Relaxed crystal structures

AgCuHgSiSe4 (I-4), relaxed in r2SCAN:
{"group": "I-4", "cell": {"a": 5.864, "c": 11.209}, "sites": [["Ag", "2a", 0, 0, 0], ["Cu", "2b", 0, 0, 0.5], ["Hg", "2c", 0, 0.5, 0.25], ["Si", "2d", 0, 0.5, 0.75], ["Se", "8g", 0.2034, 0.2641, 0.6251]]}

Cu2ZnSiSe4 (I-42m), relaxed in r2SCAN:
{"group": "I-42m", "cell": {"a": 5.521, "c": 11.083}, "sites": [["Cu", "4d", 0, 0.5, 0.25], ["Zn", "2a", 0, 0, 0], ["Si", "2b", 0, 0, 0.5], ["Se", "8i", 0.2367, 0.2367, 0.3748]]}
